Relaxed structures from a DFT study of CH3NH2 adsorbed on Si-terminated PtSi(011) (axes b < a < c)

They can include metastable forms and reference structures, such as a clean host or a free molecule. Learned potentials proposed many of the starting structures, and made any amorphous part.

A slab (CH5NPt48Si48), relaxed in rev-vdW-DF2 with the first 48 atoms held:
103
Lattice="13.2958 0 0 -5.9615 11.8844 0 0 0 25" pbc="T T F"
Si 6.135 1.099 6
Si 12.101 1.52 6
Si 1.321 4.07 6
Si 7.286 4.491 6
Si -3.494 7.041 6
Si 2.472 7.462 6
Si 4.988 10.012 6
Si -2.342 10.433 6
Pt 3.877 0.831 6.859
Pt 8.06 2.352 6.859
Pt -0.938 3.802 6.859
Pt 3.245 5.323 6.859
Pt 7.544 6.773 6.859
Pt -1.569 8.294 6.859
Pt 2.729 9.744 6.859
Pt 6.912 11.265 6.859
Pt 10.164 0.376 7.21
Pt 1.167 1.826 7.21
Pt 5.35 3.347 7.21
Pt 9.648 4.797 7.21
Pt 0.535 6.318 7.21
Pt 4.834 7.768 7.21
Pt -4.279 9.289 7.21
Pt 0.019 10.739 7.21
Si 7.906 0.108 8.069
Si 10.422 2.658 8.069
Si 3.091 3.079 8.069
Si 5.607 5.629 8.069
Si -1.723 6.051 8.069
Si 0.793 8.601 8.069
Si 6.758 9.022 8.069
Si -4.021 11.572 8.069
Si 4.608 0.151 9.099
Si 7.124 2.701 9.099
Si -0.206 3.122 9.099
Si 2.31 5.672 9.099
Si 8.275 6.093 9.099
Si -2.505 8.643 9.099
Si 3.461 9.065 9.099
Si 5.977 11.615 9.099
Pt 0.567 0.984 9.958
Pt 4.866 2.433 9.958
Pt 9.049 3.955 9.958
Pt 0.051 5.405 9.958
Pt 4.234 6.926 9.958
Pt 8.533 8.376 9.958
Pt -0.58 9.897 9.958
Pt 3.719 11.347 9.958
Pt 6.957 0.472 10.268
Pt 11.178 1.967 10.266
Pt 2.14 3.445 10.264
Pt 6.361 4.934 10.259
Pt -2.671 6.409 10.266
Pt 1.55 7.912 10.264
Pt 5.794 9.396 10.276
Pt -3.268 10.879 10.27
Si 2.848 1.302 11.122
Si 8.951 1.634 11.121
Si -1.966 4.268 11.125
Si 4.129 4.612 11.123
Si 6.498 7.241 11.073
Si -0.679 7.579 11.133
Si 1.7 10.21 11.125
Si 7.782 10.581 11.106
Si -0.424 1.24 12.287
Si 5.54 1.632 12.291
Si 8.07 4.172 12.278
Si 0.724 4.623 12.293
Si 3.251 7.158 12.3
Si 9.244 7.561 12.26
Si -1.568 10.131 12.285
Si 4.4 10.553 12.286
Pt 1.559 2.44 13.042
Pt 5.739 3.939 13.031
Pt 0.92 6.93 13.049
Pt -3.907 9.882 13.05
Pt 0.413 11.333 13.045
Pt 10.551 0.975 13.054
Pt 10.025 5.397 13.074
Pt 7.234 6.351 13.148
Pt 5.215 8.366 13.106
Pt 3.58 0.409 13.196
Pt 7.848 1.889 13.202
Pt -1.236 3.403 13.206
Pt 3.036 4.868 13.208
Pt -1.783 7.844 13.229
Pt 2.454 9.339 13.204
Pt 6.702 10.848 13.226
Si 7.488 8.658 13.945
Si 1.305 0.207 14.167
Si 3.832 2.711 14.172
Si 9.784 3.127 14.179
Si -0.982 5.688 14.185
Si 4.97 6.087 14.187
Si 0.169 9.089 14.169
Si 2.685 11.627 14.181
H 8.794 7.823 15.811
N 7.861 8.264 15.806
H 7.191 7.524 16.07
H -4.73 10.14 16.472
H 6.817 9.866 16.707
C 7.81 9.404 16.77
H 8.004 9.046 17.788

A slab (CH5NPt48Si48), relaxed in rev-vdW-DF2 with the first 48 atoms held:
103
Lattice="13.2958 0 0 -5.9615 11.8844 0 0 0 25" pbc="T T F"
Si 6.135 1.099 6
Si 12.101 1.52 6
Si 1.321 4.07 6
Si 7.286 4.491 6
Si -3.494 7.041 6
Si 2.472 7.462 6
Si 4.988 10.012 6
Si -2.342 10.433 6
Pt 3.877 0.831 6.859
Pt 8.06 2.352 6.859
Pt -0.938 3.802 6.859
Pt 3.245 5.323 6.859
Pt 7.544 6.773 6.859
Pt -1.569 8.294 6.859
Pt 2.729 9.744 6.859
Pt 6.912 11.265 6.859
Pt 10.164 0.376 7.21
Pt 1.167 1.826 7.21
Pt 5.35 3.347 7.21
Pt 9.648 4.797 7.21
Pt 0.535 6.318 7.21
Pt 4.834 7.768 7.21
Pt -4.279 9.289 7.21
Pt 0.019 10.739 7.21
Si 7.906 0.108 8.069
Si 10.422 2.658 8.069
Si 3.091 3.079 8.069
Si 5.607 5.629 8.069
Si -1.723 6.051 8.069
Si 0.793 8.601 8.069
Si 6.758 9.022 8.069
Si -4.021 11.572 8.069
Si 4.608 0.151 9.099
Si 7.124 2.701 9.099
Si -0.206 3.122 9.099
Si 2.31 5.672 9.099
Si 8.275 6.093 9.099
Si -2.505 8.643 9.099
Si 3.461 9.065 9.099
Si 5.977 11.615 9.099
Pt 0.567 0.984 9.958
Pt 4.866 2.433 9.958
Pt 9.049 3.955 9.958
Pt 0.051 5.405 9.958
Pt 4.234 6.926 9.958
Pt 8.533 8.376 9.958
Pt -0.58 9.897 9.958
Pt 3.719 11.347 9.958
Pt 6.956 0.472 10.267
Pt 11.177 1.968 10.264
Pt 2.139 3.444 10.266
Pt 6.362 4.937 10.263
Pt -2.672 6.408 10.262
Pt 1.551 7.912 10.264
Pt 5.794 9.39 10.268
Pt -3.265 10.88 10.272
Si 2.845 1.302 11.128
Si 8.948 1.637 11.12
Si -1.964 4.267 11.123
Si 4.128 4.613 11.124
Si 6.501 7.238 11.089
Si -0.678 7.578 11.125
Si 1.698 10.211 11.124
Si 7.782 10.58 11.097
Si -0.424 1.242 12.288
Si 5.534 1.638 12.292
Si 8.062 4.181 12.282
Si 0.725 4.62 12.295
Si 3.248 7.157 12.3
Si 9.243 7.559 12.261
Si -1.571 10.134 12.284
Si 4.389 10.556 12.283
Pt 10.545 0.98 13.048
Pt 5.738 3.947 13.038
Pt 0.919 6.929 13.048
Pt -3.911 9.881 13.045
Pt 0.406 11.338 13.043
Pt 1.555 2.435 13.052
Pt 10.025 5.394 13.063
Pt 5.21 8.371 13.094
Pt 3.574 0.411 13.204
Pt 7.841 1.894 13.198
Pt -1.236 3.403 13.206
Pt 3.033 4.868 13.209
Pt 7.238 6.366 13.184
Pt -1.78 7.843 13.214
Pt 2.446 9.34 13.205
Pt 6.688 10.849 13.202
Si 7.481 8.671 13.95
Si 1.295 0.186 14.184
Si 3.828 2.712 14.171
Si 9.781 3.129 14.178
Si -0.982 5.688 14.179
Si 4.966 6.093 14.192
Si 0.164 9.089 14.169
Si 2.677 11.631 14.175
N 7.681 8.588 15.873
H 8.782 6.788 16.033
H -3.527 8.274 15.995
H 6.801 8.191 16.235
H 7.723 9.569 16.19
C 8.855 7.82 16.397
H 8.861 7.845 17.494

A slab (CH5NPt48Si48), relaxed in rev-vdW-DF2 with the first 48 atoms held:
103
Lattice="13.2958 0 0 -5.9615 11.8844 0 0 0 25" pbc="T T F"
Si 6.135 1.099 6
Si 12.101 1.52 6
Si 1.321 4.07 6
Si 7.286 4.491 6
Si -3.494 7.041 6
Si 2.472 7.462 6
Si 4.988 10.012 6
Si -2.342 10.433 6
Pt 3.877 0.831 6.859
Pt 8.06 2.352 6.859
Pt -0.938 3.802 6.859
Pt 3.245 5.323 6.859
Pt 7.544 6.773 6.859
Pt -1.569 8.294 6.859
Pt 2.729 9.744 6.859
Pt 6.912 11.265 6.859
Pt 10.164 0.376 7.21
Pt 1.167 1.826 7.21
Pt 5.35 3.347 7.21
Pt 9.648 4.797 7.21
Pt 0.535 6.318 7.21
Pt 4.834 7.768 7.21
Pt -4.279 9.289 7.21
Pt 0.019 10.739 7.21
Si 7.906 0.108 8.069
Si 10.422 2.658 8.069
Si 3.091 3.079 8.069
Si 5.607 5.629 8.069
Si -1.723 6.051 8.069
Si 0.793 8.601 8.069
Si 6.758 9.022 8.069
Si -4.021 11.572 8.069
Si 4.608 0.151 9.099
Si 7.124 2.701 9.099
Si -0.206 3.122 9.099
Si 2.31 5.672 9.099
Si 8.275 6.093 9.099
Si -2.505 8.643 9.099
Si 3.461 9.065 9.099
Si 5.977 11.615 9.099
Pt 0.567 0.984 9.958
Pt 4.866 2.433 9.958
Pt 9.049 3.955 9.958
Pt 0.051 5.405 9.958
Pt 4.234 6.926 9.958
Pt 8.533 8.376 9.958
Pt -0.58 9.897 9.958
Pt 3.719 11.347 9.958
Pt 6.953 0.473 10.265
Pt 11.177 1.965 10.261
Pt 2.142 3.438 10.265
Pt 6.364 4.941 10.265
Pt -2.687 6.42 10.275
Pt 1.549 7.911 10.263
Pt 5.81 9.385 10.267
Pt -3.266 10.882 10.265
Si 2.847 1.297 11.126
Si 8.943 1.641 11.121
Si -1.981 4.267 11.088
Si 4.136 4.607 11.13
Si 6.515 7.24 11.125
Si -0.7 7.611 11.099
Si 1.699 10.215 11.125
Si 7.802 10.549 11.121
Si -0.416 1.21 12.283
Si 5.538 1.647 12.293
Si 8.064 4.186 12.299
Si 0.762 4.587 12.262
Si 3.251 7.161 12.281
Si 9.21 7.58 12.284
Si -1.572 10.153 12.288
Si 4.391 10.549 12.291
Pt 10.555 0.972 13.033
Pt 5.734 3.957 13.048
Pt 0.912 6.916 13.017
Pt 5.226 8.365 13.046
Pt -3.895 9.888 13.05
Pt 0.408 11.345 13.05
Pt 1.542 2.426 13.077
Pt 10.027 5.393 13.107
Pt 3.577 0.432 13.207
Pt 7.845 1.891 13.203
Pt -1.245 3.393 13.182
Pt 3.034 4.872 13.224
Pt 7.266 6.368 13.207
Pt -1.786 7.876 13.215
Pt 2.431 9.324 13.199
Pt 6.699 10.805 13.2
Si -0.988 5.701 13.943
Si 1.3 0.155 14.178
Si 3.833 2.716 14.184
Si 9.775 3.109 14.182
Si 4.982 6.117 14.168
Si 7.497 8.658 14.18
Si 0.155 9.1 14.182
Si 2.683 11.623 14.171
N -0.512 5.58 15.818
H 0.181 4.819 15.894
H -0.008 6.458 16.022
H -2.139 4.43 16.526
H -2.351 6.199 16.649
C -1.639 5.375 16.775
H -1.261 5.346 17.804

A slab (CH5NPt48Si48), relaxed in rev-vdW-DF2 with the first 48 atoms held:
103
Lattice="13.2958 0 0 -5.9615 11.8844 0 0 0 25" pbc="T T F"
Si 6.135 1.099 6
Si 12.101 1.52 6
Si 1.321 4.07 6
Si 7.286 4.491 6
Si -3.494 7.041 6
Si 2.472 7.462 6
Si 4.988 10.012 6
Si -2.342 10.433 6
Pt 3.877 0.831 6.859
Pt 8.06 2.352 6.859
Pt -0.938 3.802 6.859
Pt 3.245 5.323 6.859
Pt 7.544 6.773 6.859
Pt -1.569 8.294 6.859
Pt 2.729 9.744 6.859
Pt 6.912 11.265 6.859
Pt 10.164 0.376 7.21
Pt 1.167 1.826 7.21
Pt 5.35 3.347 7.21
Pt 9.648 4.797 7.21
Pt 0.535 6.318 7.21
Pt 4.834 7.768 7.21
Pt -4.279 9.289 7.21
Pt 0.019 10.739 7.21
Si 7.906 0.108 8.069
Si 10.422 2.658 8.069
Si 3.091 3.079 8.069
Si 5.607 5.629 8.069
Si -1.723 6.051 8.069
Si 0.793 8.601 8.069
Si 6.758 9.022 8.069
Si -4.021 11.572 8.069
Si 4.608 0.151 9.099
Si 7.124 2.701 9.099
Si -0.206 3.122 9.099
Si 2.31 5.672 9.099
Si 8.275 6.093 9.099
Si -2.505 8.643 9.099
Si 3.461 9.065 9.099
Si 5.977 11.615 9.099
Pt 0.567 0.984 9.958
Pt 4.866 2.433 9.958
Pt 9.049 3.955 9.958
Pt 0.051 5.405 9.958
Pt 4.234 6.926 9.958
Pt 8.533 8.376 9.958
Pt -0.58 9.897 9.958
Pt 3.719 11.347 9.958
Pt 6.95 0.475 10.265
Pt 11.167 1.971 10.265
Pt 2.135 3.446 10.262
Pt 6.36 4.941 10.265
Pt -2.678 6.419 10.265
Pt 1.543 7.916 10.267
Pt 5.8 9.386 10.262
Pt -3.26 10.876 10.275
Si 2.876 1.301 11.099
Si 8.938 1.641 11.126
Si -1.977 4.276 11.13
Si 4.128 4.613 11.125
Si 6.512 7.244 11.12
Si -0.691 7.584 11.125
Si 1.69 10.218 11.121
Si 7.796 10.542 11.088
Si -0.482 1.252 12.262
Si 5.539 1.662 12.288
Si 8.045 4.203 12.293
Si 0.702 4.631 12.281
Si 3.219 7.17 12.291
Si 9.181 7.599 12.299
Si -1.596 10.146 12.284
Si 4.362 10.57 12.283
Pt 1.533 2.43 13.016
Pt 5.716 3.965 13.05
Pt 10.021 5.414 13.048
Pt 0.893 6.936 13.046
Pt 5.192 8.385 13.033
Pt 0.382 11.351 13.049
Pt 10.532 0.981 13.077
Pt -3.917 9.894 13.109
Pt 3.599 0.449 13.215
Pt 7.837 1.905 13.207
Pt -1.246 3.41 13.224
Pt 3.004 4.868 13.199
Pt 7.228 6.374 13.202
Pt -1.807 7.864 13.207
Pt 2.414 9.347 13.2
Pt 6.684 10.808 13.182
Si 1.298 0.188 13.945
Si 3.823 2.733 14.182
Si 9.764 3.159 14.184
Si -1.007 5.711 14.168
Si 4.946 6.124 14.171
Si 7.451 8.644 14.18
Si 0.136 9.098 14.18
Si 2.649 11.631 14.178
N 0.977 0.572 15.816
H 0.007 0.921 15.879
H 1.59 1.374 16.032
H 7.854 10.517 16.522
H -3.725 10.987 16.659
C -4.757 11.336 16.776
H -4.934 11.677 17.803
